Relaxed structures from a DFT study of Zr(OtBu)4 adsorbed on hydroxylated α-Al2O3(0001), with 15.3 bridging OH per nm²

They can include metastable forms and reference structures, such as a clean host or a free molecule. Learned potentials proposed many of the starting structures, and made any amorphous part.

The free adsorbate (C16H36O4Zr), relaxed in r2SCAN+rVV10:
57
C16H36O4Zr
Zr -0.034 -0.053 0.025
C -0.672 -0.049 4.038
C -1.679 -0.32 2.924
C -2.766 0.751 2.906
C -2.292 -1.709 3.076
O -0.995 -0.273 1.691
H -1.153 -0.083 5.018
H -0.223 0.937 3.905
H 0.123 -0.796 4.013
H -3.323 0.761 3.845
H -3.465 0.562 2.09
H -2.319 1.735 2.756
H -2.979 -1.907 2.251
H -2.841 -1.795 4.016
H -1.508 -2.468 3.06
C -1.922 3.545 -0.576
C -1.048 2.731 -1.526
C -1.842 2.297 -2.754
C 0.189 3.526 -1.936
O -0.62 1.572 -0.845
H -2.287 4.453 -1.06
H -2.781 2.951 -0.258
H -1.351 3.828 0.309
H -1.218 1.681 -3.405
H -2.192 3.161 -3.322
H -2.709 1.707 -2.45
H 0.77 3.794 -1.052
H 0.819 2.925 -2.593
H -0.089 4.441 -2.462
C -1.63 -3.567 -1.415
C -0.544 -2.668 -1.998
C -0.957 -2.142 -3.37
C 0.785 -3.412 -2.084
O -0.376 -1.563 -1.136
H -2.568 -3.015 -1.333
H -1.795 -4.442 -2.045
H -1.341 -3.904 -0.418
H -1.887 -1.575 -3.288
H -0.184 -1.481 -3.766
H -1.109 -2.961 -4.075
H 0.71 -4.276 -2.748
H 1.563 -2.747 -2.464
H 1.084 -3.76 -1.094
C 3.994 -0.708 -0.337
C 3.245 0.217 0.619
C 3.618 1.675 0.362
C 3.525 -0.164 2.069
O 1.862 0.068 0.383
H 5.073 -0.635 -0.188
H 3.687 -1.742 -0.173
H 3.767 -0.441 -1.371
H 3.057 2.328 1.033
H 4.684 1.842 0.525
H 3.375 1.947 -0.667
H 2.953 0.478 2.742
H 4.585 -0.06 2.305
H 3.228 -1.2 2.247

A slab (Al49C16H57O88Zr), relaxed in r2SCAN+rVV10 with the first 35 atoms held:
211
Lattice="12.5758 0 0 -6.2879 10.891 0 0 0 31" pbc="T T F"
Al 0.001 0 5
Al 8.085 1.556 5
Al 3.594 3.112 5
Al -0.897 4.668 5
Al 7.187 6.224 5
Al 2.696 7.78 5
Al -1.796 9.335 5
O 11.002 0.59 5.137
O 1.299 1.069 5.137
O 3.871 1.453 5.137
O 6.511 2.146 5.137
O 9.383 2.625 5.137
O -0.621 3.009 5.137
O 2.019 3.702 5.137
O 4.892 4.181 5.137
O 7.464 4.565 5.137
O -2.472 5.258 5.137
O 0.401 5.737 5.137
O 2.972 6.121 5.137
O 5.612 6.814 5.137
O -4.091 7.293 5.137
O -1.519 7.677 5.137
O 1.121 8.369 5.137
O 3.994 8.848 5.137
O 6.565 9.233 5.137
O -3.37 9.925 5.137
O -0.498 10.404 5.137
O 2.074 10.789 5.137
Al 5.391 1.038 6.002
Al 0.899 2.594 6.002
Al 8.984 4.149 6.002
Al 4.492 5.705 6.002
Al 0.001 7.261 6.002
Al -4.49 8.817 6.002
Al 3.594 10.373 6.002
Al 2.696 0.519 6.281
Al 10.78 2.075 6.281
Al 6.289 3.631 6.281
Al 1.797 5.187 6.281
Al -2.694 6.742 6.28
Al 5.39 8.298 6.281
Al 0.899 9.854 6.281
O 4.275 0.065 7.281
O 6.788 0.559 7.278
O 9.597 0.933 7.279
O -0.216 1.621 7.281
O 2.297 2.115 7.278
O 5.106 2.489 7.279
O 7.868 3.177 7.281
O 10.382 3.671 7.278
O 0.615 4.045 7.279
O 3.376 4.733 7.281
O 5.89 5.227 7.278
O 8.699 5.6 7.279
O -1.115 6.288 7.28
O 1.399 6.783 7.279
O 4.208 7.156 7.28
O 6.969 7.845 7.28
O -3.092 8.339 7.278
O -0.283 8.712 7.279
O 2.479 9.4 7.281
O 4.992 9.894 7.278
O -4.775 10.268 7.279
Al -6.287 10.89 8.15
Al 8.085 1.554 8.152
Al 3.594 3.111 8.151
Al -0.897 4.666 8.152
Al 7.187 6.222 8.15
Al 2.696 7.778 8.152
Al -1.795 9.333 8.15
Al 5.387 1.038 8.612
Al 0.896 2.594 8.611
Al 8.98 4.15 8.611
Al 4.488 5.706 8.611
Al -0.001 7.262 8.612
Al -4.494 8.817 8.611
Al 3.59 10.373 8.612
O 8.359 0.121 9.464
O 11.185 0.476 9.467
O 1.114 0.962 9.465
O 3.867 1.675 9.465
O 6.695 2.034 9.468
O 9.196 2.521 9.467
O -0.623 3.233 9.463
O 2.202 3.588 9.47
O 4.704 4.077 9.464
O 7.461 4.787 9.464
O -2.289 5.145 9.469
O 0.213 5.633 9.467
O 2.97 6.345 9.465
O 5.795 6.701 9.469
O 8.296 7.187 9.462
O -1.521 7.899 9.46
O 1.305 8.258 9.469
O 3.807 8.744 9.468
O 6.563 9.455 9.465
O -3.188 9.813 9.47
O -0.685 10.299 9.467
Al 2.696 0.516 10.391
Al 10.78 2.074 10.386
Al 6.288 3.629 10.385
Al 1.798 5.186 10.388
Al -2.696 6.74 10.384
Al 5.389 8.296 10.389
Al 0.9 9.853 10.39
Al 12.555 0.015 10.718
Al 8.063 1.577 10.724
Al 3.571 3.132 10.722
Al -0.922 4.688 10.725
Al 7.163 6.243 10.721
Al 2.673 7.801 10.725
Al -1.818 9.352 10.72
O 6.935 0.445 11.608
H 4.828 0.597 11.632
O 9.605 1.1 11.568
O -0.414 1.544 11.612
O 2.447 1.999 11.616
H 0.342 2.156 11.619
O 5.115 2.658 11.559
O 7.662 3.098 11.633
O -2.043 3.553 11.614
O 0.622 4.215 11.569
O 3.17 4.653 11.628
O 6.04 5.111 11.613
O 8.703 5.769 11.57
O -1.322 6.21 11.632
O 1.55 6.668 11.614
H -0.569 6.826 11.648
O 4.214 7.324 11.572
O 6.765 7.767 11.626
O -2.944 8.219 11.599
H 7.515 8.386 11.638
O -0.277 8.877 11.566
O 2.271 9.321 11.632
O 5.145 9.78 11.616
O -4.77 10.437 11.578
O -2.216 10.876 11.63
H 8.416 3.713 11.654
H 3.926 5.265 11.655
H 3.023 9.938 11.659
H 7.314 0.164 12.444
H 2.831 1.705 12.446
H -1.646 3.269 12.442
H 6.447 4.819 12.433
H 1.95 6.38 12.438
H -2.546 7.924 12.421
H 5.546 9.492 12.441
H 9.764 1.353 12.477
H 5.285 2.906 12.466
H 0.778 4.484 12.474
H 8.85 6.062 12.469
H 4.38 7.588 12.476
H -0.113 9.116 12.478
H -4.634 10.71 12.487
H 11.359 0.762 13.788
H 5.245 1.145 13.844
H 0.256 2.769 13.819
H -4.288 7.869 13.936
H -2.094 9.272 13.949
H 3.668 3.241 13.994
H 6.587 2.209 14.309
H -1.267 7.738 14.341
H -3.449 6.411 14.534
H 5.016 4.242 14.557
C 5.787 1.568 14.693
H 10.079 1.578 14.725
H -0.989 3.701 14.689
C 11 0.989 14.794
C -0.127 3.038 14.805
C -3.936 7.347 14.828
C -1.764 8.618 14.762
C 4.236 3.546 14.876
H 6.243 0.743 15.247
H 10.767 0.056 15.312
H 0.652 3.579 15.347
H 7.772 7.1 15.443
H -1.039 9.171 15.364
H 3.556 4.082 15.542
O 0.651 0.949 15.642
C -0.505 1.764 15.559
C 4.831 2.34 15.599
C -2.963 8.217 15.621
O 3.771 1.472 15.954
O -3.641 9.394 16.01
Zr 2.296 0.351 16.501
H -1.961 6.573 16.624
H 6.375 3.443 16.65
C 5.536 2.782 16.878
C -2.502 7.487 16.88
C -0.979 2.089 16.973
H 10.698 2.709 16.95
H 5.917 1.911 17.416
H 11.372 1.169 17.514
H -0.201 2.627 17.52
H 4.839 3.315 17.527
H -3.364 7.221 17.496
H -1.843 8.129 17.467
O 2.1 0.513 18.416
C 2.198 0.569 19.824
H 3.818 1.993 19.753
H 2.209 2.728 19.84
H -2.217 10.386 19.854
H 0.167 1.267 20.028
H -3.651 9.351 19.965
H -5.949 10.397 20.093
C 2.828 1.905 20.204
C -3.216 10.298 20.288
C 0.79 0.452 20.399
H 2.928 1.999 21.287
H -3.122 10.286 21.376
H 0.807 0.493 21.489

A slab (Al49C16H57O88Zr), relaxed in r2SCAN+rVV10 with the first 35 atoms held:
211
Lattice="12.5758 0 0 -6.2879 10.891 0 0 0 31" pbc="T T F"
Al 0.001 0 5
Al 8.085 1.556 5
Al 3.594 3.112 5
Al -0.897 4.668 5
Al 7.187 6.224 5
Al 2.696 7.78 5
Al -1.796 9.335 5
O 11.002 0.59 5.137
O 1.299 1.069 5.137
O 3.871 1.453 5.137
O 6.511 2.146 5.137
O 9.383 2.625 5.137
O -0.621 3.009 5.137
O 2.019 3.702 5.137
O 4.892 4.181 5.137
O 7.464 4.565 5.137
O -2.472 5.258 5.137
O 0.401 5.737 5.137
O 2.972 6.121 5.137
O 5.612 6.814 5.137
O -4.091 7.293 5.137
O -1.519 7.677 5.137
O 1.121 8.369 5.137
O 3.994 8.848 5.137
O 6.565 9.233 5.137
O -3.37 9.925 5.137
O -0.498 10.404 5.137
O 2.074 10.789 5.137
Al 5.391 1.038 6.002
Al 0.899 2.594 6.002
Al 8.984 4.149 6.002
Al 4.492 5.705 6.002
Al 0.001 7.261 6.002
Al -4.49 8.817 6.002
Al 3.594 10.373 6.002
Al 2.696 0.519 6.28
Al 10.78 2.075 6.281
Al 6.289 3.631 6.28
Al 1.797 5.188 6.281
Al -2.694 6.742 6.281
Al 5.39 8.299 6.281
Al 0.899 9.854 6.28
O 4.276 0.064 7.281
O 6.789 0.559 7.278
O 9.598 0.934 7.279
O -0.217 1.622 7.28
O 2.298 2.115 7.276
O 5.106 2.488 7.276
O 7.869 3.178 7.281
O 10.383 3.672 7.28
O 0.614 4.044 7.278
O 3.375 4.734 7.28
O 5.891 5.228 7.277
O 8.7 5.6 7.28
O -1.114 6.288 7.278
O 1.399 6.783 7.278
O 4.207 7.157 7.281
O 6.971 7.844 7.282
O -3.092 8.337 7.279
O -0.283 8.712 7.278
O 2.48 9.402 7.28
O 4.993 9.895 7.278
O -4.774 10.267 7.278
Al 8.086 1.555 8.15
Al 3.594 3.111 8.144
Al -6.285 10.89 8.149
Al -0.895 4.669 8.15
Al 7.188 6.221 8.152
Al 2.694 7.781 8.154
Al -1.794 9.331 8.152
Al 5.388 1.034 8.609
Al 0.895 2.595 8.611
Al 8.984 4.151 8.612
Al 4.485 5.709 8.611
Al 0.001 7.261 8.613
Al -4.492 8.814 8.611
Al 3.591 10.375 8.612
O 8.36 0.122 9.465
O 11.185 0.48 9.471
O 1.112 0.965 9.461
O 3.87 1.674 9.459
O 6.693 2.032 9.465
O 9.198 2.52 9.467
O -0.623 3.231 9.468
O 2.198 3.588 9.469
O 4.708 4.074 9.455
O 7.464 4.79 9.464
O -2.287 5.149 9.472
O 0.212 5.628 9.463
O 2.966 6.348 9.468
O 5.795 6.7 9.47
O 8.3 7.186 9.47
O -1.517 7.893 9.465
O 1.307 8.265 9.463
O 3.807 8.747 9.468
O 6.564 9.456 9.462
O -3.186 9.809 9.468
O -0.685 10.297 9.468
Al 2.697 0.514 10.38
Al 10.78 2.075 10.397
Al 6.287 3.631 10.376
Al 1.795 5.186 10.402
Al -2.691 6.737 10.4
Al 5.389 8.299 10.384
Al 0.9 9.852 10.39
Al 12.553 0.024 10.717
Al 8.062 1.576 10.719
Al 3.574 3.126 10.706
Al -0.914 4.682 10.717
Al 7.168 6.245 10.724
Al 2.672 7.798 10.729
Al -1.816 9.344 10.724
O 6.94 0.448 11.615
H 4.828 0.59 11.649
O 9.601 1.101 11.571
O -0.422 1.542 11.633
O 2.455 1.995 11.606
O 5.113 2.658 11.566
O 7.663 3.109 11.607
O -2.054 3.562 11.601
H 8.409 3.734 11.606
O 0.616 4.225 11.595
O 3.187 4.658 11.591
O 6.041 5.114 11.612
H 3.936 5.278 11.606
O 8.704 5.768 11.585
O 1.522 6.679 11.578
H -0.561 6.819 11.64
O 4.219 7.328 11.567
O 6.771 7.773 11.624
O -2.919 8.201 11.606
H 7.523 8.389 11.611
O -0.272 8.882 11.569
O 2.275 9.322 11.635
O 5.146 9.782 11.614
O -4.771 10.44 11.562
O -2.218 10.872 11.628
H 0.321 2.169 11.669
O -1.304 6.19 11.659
H 3.031 9.934 11.651
H 7.342 0.147 12.433
H 2.864 1.696 12.422
H 6.452 4.819 12.429
H 5.558 9.489 12.431
H 9.771 1.344 12.481
H 5.268 2.944 12.465
H -1.71 3.349 12.473
H 0.705 4.572 12.487
H 8.883 6.052 12.483
H 1.649 6.495 12.512
H 4.37 7.598 12.473
H -2.558 7.939 12.463
H -0.137 9.111 12.488
H -4.634 10.727 12.464
H 2.304 3.721 13.408
H 3.362 5.946 13.591
H -4.462 8.546 13.647
H 8.787 3.088 13.679
H -3.192 9.778 13.682
H 11.149 1.929 14.024
C -3.854 9.17 14.302
C 2.148 3.679 14.483
O -2.089 7.523 14.55
O 0.864 5.724 14.561
H 1.234 3.118 14.696
C 3.254 5.93 14.675
C 8.664 3.056 14.761
H 2.991 3.142 14.931
H -4.52 9.83 14.867
H 8.111 2.149 15.018
H 3.135 6.95 15.049
C 10.882 1.907 15.084
H 8.061 3.92 15.054
O -1.899 4.289 15.091
C 2.052 5.081 15.073
H 4.173 5.511 15.094
Zr -0.991 5.989 15.242
H 10.368 0.965 15.291
H 8.044 6.769 15.314
C -3.044 8.326 15.274
C 10.007 3.096 15.477
H -1.656 9.933 15.616
H -0.762 1.921 15.655
C -3.986 7.389 16.03
C -2.275 9.255 16.208
C 1.968 4.98 16.588
H 7.862 7.952 16.619
H -3.436 6.736 16.71
H -2.958 9.855 16.815
H 1.117 4.36 16.88
H -1.629 8.682 16.869
C 9.809 3.121 16.988
H 2.874 4.52 16.987
H 1.85 5.967 17.036
O -0.86 6.322 17.146
H 9.285 2.224 17.325
H 9.223 3.996 17.279
H -1.799 3.165 17.491
H 1.164 7.484 18.425
H -0.192 8.617 18.358
C -0.779 6.534 18.556
H -2.573 7.76 18.645
C 0.172 7.7 18.822
H 0.763 5.049 18.936
H -2.855 6.028 18.889
H -0.894 4.421 19.001
C -2.171 6.853 19.095
C -0.257 5.273 19.241
H 0.263 7.874 19.895
H -2.128 6.997 20.176
H -0.267 5.412 20.324

A slab (Al49C16H57O88Zr), relaxed in r2SCAN+rVV10 with the first 35 atoms held:
211
Lattice="12.5758 0 0 -6.2879 10.891 0 0 0 31" pbc="T T F"
Al 0.001 0 5
Al 8.085 1.556 5
Al 3.594 3.112 5
Al -0.897 4.668 5
Al 7.187 6.224 5
Al 2.696 7.78 5
Al -1.796 9.335 5
O 11.002 0.59 5.137
O 1.299 1.069 5.137
O 3.871 1.453 5.137
O 6.511 2.146 5.137
O 9.383 2.625 5.137
O -0.621 3.009 5.137
O 2.019 3.702 5.137
O 4.892 4.181 5.137
O 7.464 4.565 5.137
O -2.472 5.258 5.137
O 0.401 5.737 5.137
O 2.972 6.121 5.137
O 5.612 6.814 5.137
O -4.091 7.293 5.137
O -1.519 7.677 5.137
O 1.121 8.369 5.137
O 3.994 8.848 5.137
O 6.565 9.233 5.137
O -3.37 9.925 5.137
O -0.498 10.404 5.137
O 2.074 10.789 5.137
Al 5.391 1.038 6.002
Al 0.899 2.594 6.002
Al 8.984 4.149 6.002
Al 4.492 5.705 6.002
Al 0.001 7.261 6.002
Al -4.49 8.817 6.002
Al 3.594 10.373 6.002
Al 2.696 0.519 6.281
Al 10.78 2.075 6.281
Al 6.289 3.631 6.281
Al 1.797 5.187 6.281
Al -2.694 6.742 6.28
Al 5.39 8.298 6.281
Al 0.899 9.854 6.281
O 4.276 0.066 7.28
O 6.789 0.56 7.278
O 9.598 0.933 7.279
O -0.216 1.621 7.282
O 2.297 2.115 7.279
O 5.106 2.489 7.279
O 7.868 3.178 7.28
O 10.382 3.671 7.278
O 0.615 4.045 7.279
O 3.377 4.732 7.282
O 5.89 5.226 7.278
O 8.699 5.601 7.279
O -1.114 6.289 7.279
O 1.399 6.783 7.279
O 4.208 7.156 7.279
O 6.97 7.845 7.28
O -3.092 8.338 7.277
O -0.282 8.712 7.278
O 2.478 9.401 7.281
O 4.992 9.894 7.278
O -4.775 10.268 7.279
Al -1.794 9.334 8.148
Al 8.086 1.556 8.151
Al 3.594 3.11 8.153
Al -0.897 4.667 8.15
Al 7.187 6.222 8.15
Al 2.696 7.778 8.152
Al -6.287 10.889 8.151
Al 5.387 1.039 8.612
Al 0.895 2.594 8.613
Al 8.98 4.15 8.612
Al 4.488 5.705 8.612
Al -0.001 7.261 8.611
Al -4.493 8.818 8.61
Al 3.59 10.374 8.612
O 8.36 0.121 9.465
O 11.185 0.478 9.47
O 1.113 0.964 9.469
O 3.868 1.676 9.465
O 6.693 2.034 9.469
O 9.195 2.52 9.463
O -0.624 3.232 9.463
O 2.202 3.587 9.471
O 4.705 4.075 9.467
O 7.462 4.789 9.465
O -2.289 5.148 9.466
O 0.214 5.633 9.466
O 2.97 6.344 9.464
O 5.796 6.701 9.466
O 8.298 7.189 9.464
O -1.519 7.899 9.46
O 1.305 8.256 9.472
O 3.805 8.744 9.465
O 6.565 9.456 9.462
O -3.186 9.813 9.466
O -0.682 10.299 9.464
Al 2.696 0.516 10.389
Al 10.778 2.074 10.39
Al 6.289 3.631 10.389
Al 1.797 5.184 10.387
Al -2.694 6.741 10.385
Al 5.388 8.297 10.38
Al 0.901 9.852 10.39
Al 12.557 0.02 10.723
Al 8.061 1.578 10.721
Al 3.571 3.13 10.725
Al -0.921 4.688 10.72
Al 7.164 6.245 10.722
Al 2.673 7.797 10.725
Al -1.814 9.354 10.714
O 6.936 0.445 11.61
H 4.825 0.601 11.646
O 9.601 1.105 11.57
O -0.423 1.541 11.628
O 2.45 1.995 11.618
H 0.329 2.158 11.647
O 5.113 2.656 11.57
O 7.662 3.099 11.629
O -2.057 3.56 11.596
H 8.416 3.713 11.649
O 0.619 4.212 11.566
O 3.173 4.654 11.626
O 6.039 5.114 11.611
H 3.928 5.266 11.647
O 8.703 5.775 11.574
O -1.32 6.208 11.633
O 1.553 6.664 11.619
O 4.217 7.323 11.566
O 6.765 7.771 11.624
O -2.937 8.222 11.6
H 7.514 8.392 11.628
O -0.276 8.88 11.568
O 2.274 9.32 11.632
O 5.144 9.777 11.606
O -4.767 10.433 11.575
O -2.215 10.876 11.621
H -0.567 6.822 11.655
H 3.027 9.935 11.651
H 7.327 0.169 12.443
H 2.846 1.691 12.439
H 6.435 4.831 12.439
H 1.967 6.359 12.431
H -2.537 7.93 12.423
H 5.551 9.473 12.421
H 9.749 1.38 12.475
H 5.278 2.91 12.477
H -1.703 3.311 12.453
H 0.771 4.477 12.472
H 8.856 6.059 12.475
H 4.39 7.579 12.472
H -0.128 9.146 12.476
H -4.602 10.674 12.488
H -4.263 8.024 13.833
H -2.249 9.697 13.779
H 4.393 10.858 13.834
H -0.454 2.677 13.875
H 1.988 3.39 13.858
H 2.775 10.214 14.122
H 5.372 8.482 14.28
H -0.855 4.328 14.431
H 1.647 4.968 14.594
H 3.707 7.906 14.565
H -1.26 8.447 14.582
C 3.649 10.656 14.608
H -3.224 6.832 14.66
C -1.95 9.282 14.743
C -0.6 3.313 14.752
C 1.838 3.911 14.806
C -3.896 7.685 14.804
C 4.586 8.361 15.031
H 9.651 0.709 15.078
H -1.434 2.913 15.334
H -1.423 10.062 15.298
H 2.761 3.846 15.385
H 7.822 7.348 15.391
C -3.175 8.821 15.529
C 0.679 3.299 15.588
O -4.07 9.916 15.624
C 4.227 9.709 15.655
H 4.965 7.679 15.795
O 1 1.95 15.867
O 5.41 10.288 16.169
Zr 0.88 0.123 16.519
H 2.316 9.068 16.455
H 0.225 5.083 16.738
C 3.248 9.515 16.808
C 0.474 4.033 16.909
H -2.076 7.551 16.905
C -2.779 8.387 16.937
H 3.019 10.477 17.27
H -0.338 3.572 17.474
H 1.384 3.985 17.511
H -3.662 8.073 17.499
H -2.31 9.216 17.47
H 3.683 8.861 17.567
O 1.165 0.076 18.432
H 6.279 8.987 19.727
H 5.196 10.386 19.656
C 0.999 0.003 19.834
H -0.161 1.823 19.907
H -3.82 9.324 20.026
H 1.582 2.065 20.097
C 6.096 9.987 20.128
H 3.128 0.068 20.185
C 0.746 1.414 20.357
C -4.009 10.319 20.432
H 5.92 9.903 21.202
H 0.626 1.415 21.442
H -4.085 10.244 21.518

A slab (Al49C16H57O88Zr), relaxed in r2SCAN+rVV10 with the first 35 atoms held:
211
Lattice="12.5758 0 0 -6.2879 10.891 0 0 0 31" pbc="T T F"
Al 0.001 0 5
Al 8.085 1.556 5
Al 3.594 3.112 5
Al -0.897 4.668 5
Al 7.187 6.224 5
Al 2.696 7.78 5
Al -1.796 9.335 5
O 11.002 0.59 5.137
O 1.299 1.069 5.137
O 3.871 1.453 5.137
O 6.511 2.146 5.137
O 9.383 2.625 5.137
O -0.621 3.009 5.137
O 2.019 3.702 5.137
O 4.892 4.181 5.137
O 7.464 4.565 5.137
O -2.472 5.258 5.137
O 0.401 5.737 5.137
O 2.972 6.121 5.137
O 5.612 6.814 5.137
O -4.091 7.293 5.137
O -1.519 7.677 5.137
O 1.121 8.369 5.137
O 3.994 8.848 5.137
O 6.565 9.233 5.137
O -3.37 9.925 5.137
O -0.498 10.404 5.137
O 2.074 10.789 5.137
Al 5.391 1.038 6.002
Al 0.899 2.594 6.002
Al 8.984 4.149 6.002
Al 4.492 5.705 6.002
Al 0.001 7.261 6.002
Al -4.49 8.817 6.002
Al 3.594 10.373 6.002
Al 2.696 0.519 6.281
Al 10.78 2.075 6.281
Al 6.289 3.631 6.281
Al 1.797 5.187 6.281
Al -2.694 6.742 6.281
Al 5.391 8.298 6.281
Al 0.899 9.854 6.281
O 4.276 0.066 7.281
O 6.789 0.559 7.278
O 9.597 0.932 7.28
O -0.217 1.622 7.281
O 2.297 2.116 7.277
O 5.107 2.489 7.279
O 7.869 3.176 7.282
O 10.382 3.671 7.279
O 0.614 4.045 7.279
O 3.377 4.733 7.28
O 5.891 5.227 7.278
O 8.7 5.6 7.279
O -1.114 6.289 7.281
O 1.399 6.783 7.278
O 4.208 7.156 7.279
O 6.97 7.844 7.28
O -3.092 8.338 7.278
O -0.283 8.713 7.28
O 2.478 9.4 7.281
O 4.992 9.894 7.277
O -4.775 10.268 7.278
Al 3.594 3.111 8.15
Al -6.287 10.89 8.149
Al 8.085 1.554 8.152
Al -0.897 4.668 8.152
Al 7.188 6.222 8.151
Al 2.696 7.778 8.15
Al -1.795 9.334 8.151
Al 5.387 1.038 8.612
Al 0.895 2.595 8.611
Al 8.981 4.149 8.612
Al 4.489 5.706 8.611
Al -0.003 7.263 8.612
Al -4.493 8.817 8.611
Al 3.59 10.373 8.612
O 8.359 0.12 9.466
O 11.186 0.476 9.468
O 1.112 0.964 9.464
O 3.866 1.677 9.462
O 6.694 2.031 9.47
O 9.198 2.517 9.467
O -0.624 3.234 9.465
O 2.202 3.591 9.468
O 4.704 4.077 9.465
O 7.461 4.787 9.463
O -2.288 5.147 9.468
O 0.213 5.634 9.466
O 2.969 6.344 9.462
O 5.798 6.699 9.468
O 8.298 7.188 9.466
O -1.521 7.901 9.465
O 1.303 8.258 9.471
O 3.809 8.743 9.465
O 6.563 9.454 9.462
O -3.186 9.814 9.466
O -0.684 10.301 9.468
Al 2.696 0.518 10.386
Al 10.782 2.074 10.388
Al 6.287 3.626 10.385
Al 1.797 5.188 10.387
Al -2.694 6.742 10.388
Al 5.393 8.295 10.386
Al 0.897 9.853 10.392
Al 12.556 0.017 10.718
Al 8.067 1.572 10.725
Al 3.568 3.132 10.72
Al -0.921 4.69 10.725
Al 7.164 6.241 10.723
Al 2.678 7.799 10.719
Al -1.821 9.357 10.72
O 6.945 0.445 11.623
O 9.612 1.096 11.569
O -0.418 1.544 11.618
O 2.441 2.001 11.609
H 0.339 2.155 11.63
O 5.108 2.656 11.564
O 7.669 3.099 11.62
O -2.054 3.559 11.603
H 8.425 3.712 11.62
O 0.623 4.218 11.564
O 3.171 4.654 11.632
O 6.044 5.106 11.617
H 3.925 5.268 11.648
O 8.708 5.769 11.565
O -1.322 6.21 11.632
O 1.551 6.672 11.612
O 4.22 7.318 11.56
O 6.765 7.762 11.631
O -2.945 8.224 11.611
O -0.283 8.887 11.577
O 2.282 9.325 11.618
O 5.149 9.777 11.617
H 3.029 9.947 11.634
O -4.765 10.432 11.559
O -2.221 10.879 11.629
H 4.817 0.606 11.654
H -0.568 6.825 11.66
H 7.521 8.374 11.65
H 2.831 1.712 12.438
H 6.453 4.812 12.435
H 1.944 6.386 12.441
H -2.548 7.936 12.437
H 5.556 9.479 12.435
H 7.337 0.165 12.455
H 9.803 1.307 12.483
H 5.248 2.937 12.468
H -1.716 3.295 12.462
H 0.79 4.471 12.472
H 8.87 6.018 12.474
H 4.395 7.551 12.471
H -0.164 9.184 12.48
H -4.59 10.665 12.471
H 1.378 8.847 13.742
H 0.106 0.51 13.807
H -0.048 2.947 13.768
H 6.558 2.525 13.888
H 8.404 4.199 13.89
H 3.799 8.965 13.893
H 5.391 3.751 14.467
H 7.336 5.489 14.494
H 1.636 0.608 14.718
H 1.405 3.194 14.743
H 3.743 7.398 14.745
C 0.547 0.542 14.806
C 0.324 3.034 14.79
C 6.121 2.993 14.774
C 7.994 4.665 14.788
H 1.12 7.457 14.805
C 1.25 8.543 14.782
C 3.749 8.485 14.873
H 0.356 9.006 15.206
H -0.142 3.894 15.275
H -5.986 10.512 15.341
H 5.599 2.231 15.356
H 8.817 5.077 15.378
H 4.636 8.761 15.449
C -0.009 1.754 15.549
O 11.156 1.627 15.596
C 7.234 3.624 15.607
C 2.481 8.961 15.581
O 2.518 10.378 15.633
O 8.138 2.6 15.968
Zr 9.415 1.194 16.349
H 5.964 5.037 16.652
C 6.674 4.241 16.884
C 0.521 1.813 16.978
H 1.61 1.9 16.986
H 2.409 7.334 17.015
C 2.418 8.426 17.008
H 0.239 0.91 17.523
H 0.1 2.675 17.501
H 6.162 3.479 17.476
H 7.483 4.661 17.485
H 1.513 8.784 17.503
H 3.282 8.772 17.58
O 9.62 1.008 18.261
H 7.954 2.655 19.474
H 7.337 0.999 19.585
C 9.49 1.15 19.663
H 10.43 3.094 19.657
H 11.553 1.745 19.898
H 2.644 9.972 19.928
C 8.094 1.69 19.962
H 4.385 10.276 20.04
C 10.56 2.125 20.144
C 3.399 10.668 20.297
H 7.944 1.817 21.036
H 10.499 2.269 21.225
H 3.319 10.725 21.384

The free adsorbate (C16H36O4Zr), relaxed in r2SCAN+rVV10:
57
C16H36O4Zr
Zr -0.044 -0.039 -0.049
C 0.56 -1.31 3.783
C -0.066 -0.006 3.296
C 0.756 1.194 3.759
C -1.51 0.111 3.774
O -0.069 -0.019 1.885
H 0.579 -1.352 4.874
H 1.584 -1.394 3.414
H -0.011 -2.161 3.41
H 0.796 1.244 4.849
H 0.313 2.118 3.384
H 1.775 1.119 3.376
H -1.959 1.027 3.385
H -1.561 0.133 4.865
H -2.093 -0.738 3.415
C 3.106 2.508 0.178
C 2.361 2.049 -1.072
C 1.709 3.234 -1.778
C 3.3 1.306 -2.018
O 1.341 1.157 -0.674
H 3.904 3.209 -0.076
H 2.416 3.001 0.865
H 3.546 1.65 0.689
H 1.144 2.888 -2.645
H 2.459 3.951 -2.114
H 1.021 3.741 -1.099
H 3.73 0.439 -1.514
H 2.75 0.957 -2.893
H 4.112 1.954 -2.352
C -3.786 1.525 0.063
C -3.001 1.062 -1.162
C -2.729 2.231 -2.103
C -3.746 -0.055 -1.889
O -1.761 0.551 -0.723
H -3.232 2.305 0.589
H -4.761 1.924 -0.224
H -3.938 0.689 0.747
H -2.164 3.007 -1.584
H -2.143 1.893 -2.96
H -3.661 2.666 -2.47
H -4.714 0.293 -2.253
H -3.158 -0.403 -2.74
H -3.909 -0.897 -1.214
C -0.435 -3.649 -2.01
C 0.674 -3.133 -1.099
C 1.997 -3.046 -1.854
C 0.814 -4.019 0.136
O 0.324 -1.834 -0.671
H -0.213 -4.657 -2.366
H -1.383 -3.671 -1.47
H -0.546 -2.991 -2.874
H 2.776 -2.65 -1.201
H 2.309 -4.028 -2.214
H 1.895 -2.377 -2.711
H 1.584 -3.619 0.798
H 1.089 -5.038 -0.142
H -0.13 -4.05 0.683
